Relaxed structures: P63/mmc MnAs(10-11) on Pbcn W2C(010)

3 cells of MnAs(10-11) on 3 of W2C(010), with [11-2-3] along [10-1]; the film is strained by +4.5% and −4.3% in the plane and −0.1% along its normal. The learned potential PET-MAD placed the film on the substrate, for up to three pairs of terminations. DFT then relaxed up to 6 Å on each side of the interface, with the rest of the substrate held and the rest of the film rigid, and the same atoms of each slab alone.

The interface (30 As, 24 C, 30 Mn and 48 W atoms), relaxed in r2SCAN+rVV10:
132
Lattice="4.7048 5.1941 0 -9.4096 5.1941 0 0 0 38.4" pbc="T T F"
C -2.357 3.896 6.874
C 2.348 3.896 6.874
C -2.357 9.09 6.874
W -3.335 2.192 7.164
W 1.37 2.192 7.164
W -6.066 5.59 7.161
W -1.361 5.591 7.161
W 3.344 5.591 7.161
W -3.335 7.387 7.164
C -0.001 1.294 8.501
W -1.193 3.009 8.508
W -8.216 4.775 8.51
W -3.511 4.775 8.51
W 1.194 4.775 8.51
C -4.706 6.488 8.501
C -0.001 6.488 8.501
W -5.897 8.204 8.508
W -1.193 8.204 8.508
W -3.502 2.167 10.028
W 1.203 2.167 10.028
C -4.705 3.893 10.017
C 0 3.893 10.017
W -5.91 5.62 10.03
W -1.205 5.62 10.03
W 3.5 5.62 10.03
W -3.502 7.361 10.028
C -4.705 9.087 10.017
W -1.14 3.02 11.541
W -8.271 4.77 11.543
W -3.566 4.77 11.543
W 1.138 4.77 11.543
W -5.844 8.214 11.541
W -1.14 8.214 11.541
C -2.352 1.299 11.568
C -7.057 6.493 11.568
C -2.352 6.493 11.568
C -7.051 3.893 13.038
C -2.383 3.898 13.038
C 2.369 3.893 13.032
W -3.569 2.17 13.059
W 1.165 2.184 13.054
W -5.854 5.619 13.074
W -1.168 5.603 13.059
W 3.563 5.613 13.054
W -3.544 7.364 13.071
C 0.017 1.298 14.57
W -1.221 3.01 14.561
W -8.169 4.776 14.608
W -3.518 4.76 14.636
W 1.2 4.775 14.551
C -4.698 6.485 14.613
C -0.022 6.497 14.588
W -5.886 8.221 14.589
W -1.216 8.22 14.624
W 1.21 2.211 16.039
C -0.019 3.89 16.029
W 3.527 5.601 16.035
W -3.531 2.156 16.093
W -5.92 5.641 16.127
W -1.208 5.609 16.087
W -3.507 7.355 16.13
C -4.614 9.136 16.129
C -4.769 3.871 16.177
W -1.21 2.954 17.483
W 1.18 4.818 17.492
W -5.921 8.288 17.513
W -3.45 4.624 17.596
C 2.376 6.459 17.598
W -8.124 4.821 17.675
C -2.355 6.432 17.685
C -7.06 6.569 17.657
W -1.29 8.233 17.689
Mn 1.241 2.561 18.866
Mn -1.073 5.445 18.877
Mn -3.814 7.105 18.866
Mn 3.319 5.476 19.073
As -5.077 4.812 19.616
As -2.086 3.273 19.831
Mn 0.26 7.544 20.045
As 0.996 4.888 20.127
As -5.556 8.294 20.087
As -8.655 5.865 20.175
Mn -2.631 9.083 20.223
As -2.097 6.756 20.635
Mn -0.143 2.838 21.515
Mn -6.398 6.254 21.475
Mn -3.267 4.642 21.568
As -1.147 0.775 22.72
As -4.293 2.468 22.682
As -7.433 4.151 22.737
Mn 1.145 5.171 22.895
Mn -5.199 8.637 22.863
Mn -2.003 6.87 23.081
As 1.808 2.627 23.192
As -1.309 4.375 23.225
As -4.482 6.133 23.204
Mn -2.388 2.246 24.379
Mn -5.524 3.977 24.379
Mn -8.661 5.708 24.379
As 1.213 5.307 25.549
As -1.923 7.038 25.549
As -5.06 8.77 25.549
Mn 1.933 2.803 25.783
Mn -1.203 4.534 25.783
Mn -4.34 6.266 25.783
As -0.483 2.03 26.017
As -3.62 3.761 26.017
As -6.756 5.493 26.017
Mn 3.118 5.092 27.188
Mn -0.018 6.823 27.188
Mn -3.155 8.555 27.188
As 2.014 2.959 28.359
As -1.122 4.691 28.359
As -4.259 6.422 28.359
Mn -0.402 2.186 28.593
Mn -3.539 3.918 28.593
Mn -6.675 5.649 28.593
As 1.886 6.608 28.827
As -1.25 8.339 28.827
As -4.387 10.07 28.827
Mn 0.782 4.475 29.997
Mn -2.354 6.207 29.997
Mn -5.49 7.938 29.997
As -0.321 2.343 31.168
As -3.458 4.074 31.168
As -6.594 5.805 31.168
Mn -2.738 1.57 31.402
Mn -5.874 3.301 31.402
Mn -9.011 5.033 31.402
As 2.687 4.26 31.636
As -0.449 5.991 31.636
As -3.586 7.723 31.636

The strained slab of P63/mmc MnAs(10-11) alone (30 As and 30 Mn atoms), relaxed in r2SCAN+rVV10:
60
Lattice="4.7048 5.1941 0 -9.4096 5.1941 0 0 0 25.92" pbc="T T F"
Mn 1.397 2.918 6.782
Mn -1.74 4.649 6.782
Mn -4.876 6.38 6.782
As 0.398 0.838 7.518
As -2.738 2.569 7.517
As -5.875 4.301 7.518
Mn 2.746 5.426 8.005
Mn -0.391 7.157 8.005
Mn -3.528 8.889 8.005
As 0.33 4.7 8.108
As -2.807 6.432 8.108
As -5.943 8.163 8.108
Mn -0.775 2.486 9.256
Mn -3.912 4.217 9.256
Mn -7.049 5.949 9.256
As 2.862 5.569 10.52
As -0.274 7.301 10.52
As -3.411 9.032 10.52
Mn 0.421 4.774 10.742
Mn -2.715 6.505 10.742
Mn -5.852 8.236 10.742
As 1.122 2.255 10.958
As -2.014 3.986 10.958
As -5.151 5.717 10.958
Mn 0.067 0.147 12.141
Mn -3.069 1.878 12.141
Mn -6.206 3.61 12.141
As 0.532 4.94 13.311
As -2.605 6.671 13.311
As -5.742 8.403 13.311
Mn 1.252 2.436 13.545
Mn -1.885 4.167 13.545
Mn -5.021 5.898 13.545
As -1.165 1.663 13.779
As -4.301 3.394 13.779
As -7.438 5.126 13.779
Mn 2.436 4.724 14.95
Mn -0.7 6.456 14.95
Mn -3.837 8.187 14.95
As 1.333 2.592 16.12
As -1.804 4.323 16.12
As -4.94 6.055 16.12
Mn -1.084 1.819 16.355
Mn -4.22 3.55 16.355
Mn -7.357 5.282 16.355
As 1.205 6.24 16.589
As -1.932 7.972 16.589
As -5.068 9.703 16.589
Mn 0.101 4.108 17.759
Mn -3.036 5.839 17.759
Mn -6.172 7.571 17.759
As -1.003 1.975 18.93
As -4.139 3.707 18.93
As -7.276 5.438 18.93
Mn 1.286 6.397 19.164
Mn -1.851 8.128 19.164
Mn -4.988 9.859 19.164
As 2.006 3.893 19.398
As -1.131 5.624 19.398
As -4.267 7.355 19.398

The interface (30 As, 24 C, 30 Mn and 48 W atoms), relaxed in r2SCAN+rVV10:
132
Lattice="4.7048 5.1941 0 -9.4096 5.1941 0 0 0 38.4" pbc="T T F"
C -7.061 6.488 6.75
C -2.356 6.488 6.75
C 2.348 6.488 6.75
W -1.1 2.858 7.091
W -8.311 4.918 7.093
W -3.607 4.918 7.093
W 1.098 4.918 7.093
W -5.805 8.052 7.091
W -1.1 8.052 7.091
W -3.617 2.187 8.315
W 1.087 2.187 8.315
C -2.351 3.89 8.322
C 2.354 3.89 8.322
W -5.789 5.594 8.314
W -1.085 5.594 8.314
W 3.62 5.594 8.314
W -3.617 7.381 8.315
C -2.351 9.085 8.322
C 0 1.295 9.904
W -1.218 3.035 9.909
W -8.194 4.747 9.906
W -3.489 4.747 9.906
W 1.216 4.747 9.906
C -4.705 6.489 9.904
C 0 6.489 9.904
W -5.922 8.229 9.909
W -1.218 8.23 9.909
W -3.49 2.166 11.384
W 1.214 2.166 11.384
C -4.705 3.893 11.38
C 0 3.893 11.38
W -5.921 5.619 11.384
W -1.216 5.619 11.384
W 3.488 5.619 11.384
W -3.49 7.361 11.384
C -4.705 9.087 11.38
W -1.148 3.019 12.922
W -8.256 4.759 12.916
W -3.557 4.764 12.924
W 1.144 4.758 12.927
C -7.057 6.483 12.945
C -2.354 6.488 12.942
C 2.347 6.49 12.936
W -5.853 8.209 12.913
W -1.147 8.207 12.917
W 1.144 2.147 14.431
W -3.562 2.168 14.412
C -2.347 3.894 14.424
C 2.362 3.887 14.41
W -5.841 5.608 14.418
W -1.14 5.628 14.421
W 3.579 5.622 14.387
W -3.563 7.351 14.424
C -2.353 9.077 14.417
W 1.195 4.75 15.934
C 0.022 1.3 16.033
W -1.218 2.991 15.969
W -8.175 4.779 15.961
W -3.489 4.765 15.986
C -4.732 6.462 16.021
C 0.046 6.497 16.028
W -5.936 8.18 15.967
W -1.187 8.203 15.951
W 3.419 5.484 17.27
W -3.485 7.443 17.344
W -3.402 2.233 17.397
W 1.276 2.289 17.399
W -5.988 5.538 17.391
W -1.224 5.533 17.362
C -4.744 9.077 17.438
C -4.695 3.901 17.49
C -0.015 3.894 17.492
Mn -1.099 7.935 18.723
Mn -8.225 4.61 18.841
Mn -3.665 5.009 18.973
Mn -0.686 3.393 19.397
As 1.954 3.962 19.532
Mn 2.806 6.121 19.496
As -4.256 7.513 19.811
As -1.417 5.784 19.895
Mn -6.683 6.874 19.953
As -3.289 2.71 20.058
As -6.097 4.532 20.27
As 0.28 1.101 20.364
Mn -5.508 9.209 21.321
Mn 0.661 5.544 21.377
Mn -2.465 7.408 21.529
As -0.387 3.567 22.55
As -6.606 7.111 22.548
As -3.502 5.336 22.612
Mn -2.807 2.835 22.775
Mn 0.378 1.121 22.887
Mn -5.919 4.594 22.855
As 2.63 5.508 23.01
As -0.497 7.232 23.078
As -3.652 9.013 23.073
Mn 1.556 3.4 24.23
Mn -1.58 5.131 24.23
Mn -4.717 6.862 24.23
As 0.453 1.267 25.4
As -2.684 2.998 25.4
As -5.821 4.73 25.4
Mn 2.741 5.688 25.634
Mn -0.396 7.42 25.634
Mn -3.532 9.151 25.634
As 0.325 4.916 25.868
As -2.812 6.647 25.868
As -5.948 8.378 25.868
Mn -0.779 2.783 27.039
Mn -3.916 4.514 27.039
Mn -7.052 6.246 27.039
As 2.822 5.845 28.209
As -0.315 7.576 28.209
As -3.451 9.307 28.209
Mn 0.405 5.072 28.443
Mn -2.731 6.803 28.443
Mn -5.867 8.535 28.443
As 1.126 2.568 28.677
As -2.011 4.299 28.677
As -5.147 6.03 28.677
Mn 0.022 0.435 29.848
Mn -3.115 2.167 29.848
Mn -6.251 3.898 29.848
As 0.486 5.228 31.018
As -2.65 6.959 31.018
As -5.787 8.691 31.018
Mn 1.207 2.724 31.253
Mn -1.93 4.455 31.253
Mn -5.067 6.187 31.253
As -1.21 1.951 31.487
As -4.346 3.683 31.487
As -7.483 5.414 31.487

The interface (30 As, 24 C, 30 Mn and 48 W atoms), relaxed in r2SCAN+rVV10:
132
Lattice="4.7048 5.1941 0 -9.4096 5.1941 0 0 0 40.32" pbc="T T F"
C -7.061 6.488 7.433
C -2.356 6.488 7.433
C 2.348 6.488 7.433
W -1.1 2.858 7.774
W -8.311 4.918 7.776
W -3.607 4.918 7.776
W 1.098 4.918 7.776
W -5.805 8.052 7.774
W -1.1 8.052 7.774
W -3.617 2.187 8.998
W 1.087 2.187 8.998
C -2.351 3.89 9.006
C 2.354 3.89 9.006
W -5.789 5.594 8.997
W -1.085 5.594 8.997
W 3.62 5.594 8.997
W -3.617 7.381 8.998
C -2.351 9.085 9.006
C 0 1.295 10.587
W -1.218 3.035 10.592
W -8.194 4.747 10.589
W -3.489 4.747 10.589
W 1.216 4.747 10.589
C -4.705 6.489 10.587
C 0 6.489 10.587
W -5.922 8.229 10.592
W -1.218 8.23 10.592
W -3.49 2.166 12.067
W 1.214 2.166 12.067
C -4.705 3.893 12.063
C 0 3.893 12.063
W -5.921 5.619 12.067
W -1.216 5.619 12.067
W 3.488 5.619 12.067
W -3.49 7.361 12.067
C -4.705 9.087 12.063
C -2.349 1.309 13.622
W -1.143 3.031 13.614
W -8.274 4.763 13.616
W -3.57 4.77 13.613
W 1.153 4.769 13.591
C -7.069 6.487 13.623
C -2.364 6.492 13.63
W -5.86 8.219 13.598
W -1.157 8.216 13.606
W -3.575 2.178 15.09
W 1.103 2.17 15.065
C -2.351 3.905 15.107
C 2.338 3.903 15.085
W -5.847 5.617 15.077
W 3.57 5.634 15.08
W -1.153 5.652 15.115
W -3.56 7.34 15.142
C -2.37 9.087 15.106
W -3.501 4.786 16.635
W 1.244 4.816 16.641
W -5.939 8.199 16.616
W -1.244 8.209 16.643
C -0.028 1.296 16.722
W -1.235 3.033 16.666
W -8.225 4.755 16.654
C -4.739 6.482 16.714
C 0.029 6.529 16.71
W 1.242 2.296 17.958
W -5.999 5.518 18.009
W -1.229 5.483 17.983
W 3.455 5.501 18.045
W -3.482 2.321 18.053
W -3.556 7.504 18.145
C -4.747 3.919 18.193
C 0.028 3.943 18.161
C -4.761 9.069 18.165
As -2.423 4.867 20.13
As -5.402 6.716 20.111
Mn -4.811 4.032 20.235
Mn -1.754 2.236 20.316
As 0.707 3.035 20.307
Mn -7.949 5.828 20.288
As 0.465 6.758 20.364
As -2.52 8.586 20.357
As 3.756 5.045 20.541
Mn 2.718 3.025 21.736
Mn -0.509 4.76 21.694
Mn -3.538 6.478 21.722
As -1.566 2.656 22.84
As -4.685 4.368 22.787
As -7.814 6.121 22.835
Mn 0.744 7.087 22.979
Mn -2.404 8.826 22.984
Mn 3.851 5.376 23.068
As 1.435 4.56 23.355
As -1.666 6.31 23.357
As -4.796 8.026 23.366
Mn 0.348 2.424 24.505
Mn -2.804 4.16 24.493
Mn -5.917 5.879 24.491
As 3.964 5.494 25.666
As 0.828 7.225 25.666
As -2.309 8.957 25.666
Mn 1.548 4.721 25.9
Mn -1.589 6.452 25.9
Mn -4.725 8.184 25.9
As -0.868 3.948 26.134
As -4.005 5.679 26.134
As -7.141 7.411 26.134
Mn -1.972 1.816 27.305
Mn -5.109 3.547 27.305
Mn -8.245 5.278 27.305
As 1.629 4.877 28.475
As -1.508 6.609 28.475
As -4.644 8.34 28.475
Mn -0.787 4.104 28.709
Mn -3.924 5.836 28.709
Mn -7.061 7.567 28.709
As -0.067 1.6 28.944
As -3.204 3.332 28.944
As -6.34 5.063 28.944
Mn 3.534 4.662 30.114
Mn 0.397 6.393 30.114
Mn -2.739 8.124 30.114
As -0.707 4.261 31.285
As -3.843 5.992 31.285
As -6.98 7.723 31.285
Mn 0.014 1.756 31.519
Mn -3.123 3.488 31.519
Mn -6.26 5.219 31.519
As 2.302 6.178 31.753
As -0.834 7.909 31.753
As -3.971 9.64 31.753
Mn 1.198 4.045 32.923
Mn -1.938 5.777 32.923
Mn -5.075 7.508 32.923

The strained slab of P63/mmc MnAs(10-11) alone (30 As and 30 Mn atoms), relaxed in r2SCAN+rVV10:
60
Lattice="4.7048 5.1941 0 -9.4096 5.1941 0 0 0 25.92" pbc="T T F"
As 0.549 3.153 6.471
As -2.587 4.884 6.471
As -5.724 6.616 6.471
Mn -1.856 2.425 6.897
Mn -4.992 4.156 6.897
Mn -8.129 5.888 6.897
As 3.595 5.232 7.003
As 0.459 6.964 7.003
As -2.678 8.695 7.003
Mn 2.522 3.091 8.05
Mn -0.614 4.822 8.05
Mn -3.751 6.553 8.05
As -1.692 2.719 9.367
As -4.829 4.45 9.367
As -7.965 6.182 9.367
Mn 3.721 5.407 9.526
Mn 0.584 7.138 9.526
Mn -2.552 8.87 9.526
As 1.288 4.608 9.77
As -1.848 6.34 9.77
As -4.985 8.071 9.77
Mn 0.212 2.496 10.99
Mn -2.925 4.227 10.99
Mn -6.061 5.958 10.99
As 3.802 5.534 12.141
As 0.666 7.266 12.141
As -2.471 8.997 12.141
Mn 1.386 4.762 12.375
Mn -1.75 6.493 12.375
Mn -4.887 8.224 12.375
As -1.03 3.989 12.609
As -4.167 5.72 12.609
As -7.303 7.452 12.609
Mn -2.134 1.856 13.779
Mn -5.271 3.588 13.779
Mn -8.407 5.319 13.779
As 1.467 4.918 14.95
As -1.67 6.649 14.95
As -4.806 8.381 14.95
Mn 2.187 2.414 15.184
Mn -0.95 4.145 15.184
Mn -4.086 5.877 15.184
As -0.229 1.641 15.418
As -3.366 3.372 15.418
As -6.502 5.104 15.418
Mn 3.372 4.702 16.589
Mn 0.235 6.434 16.589
Mn -2.901 8.165 16.589
As 2.268 2.57 17.759
As -0.869 4.301 17.759
As -4.005 6.033 17.759
Mn -0.148 1.797 17.993
Mn -3.285 3.529 17.993
Mn -6.422 5.26 17.993
As 2.14 6.218 18.227
As -0.996 7.95 18.227
As -4.133 9.681 18.227
Mn 1.036 4.086 19.398
Mn -2.1 5.817 19.398
Mn -5.237 7.549 19.398
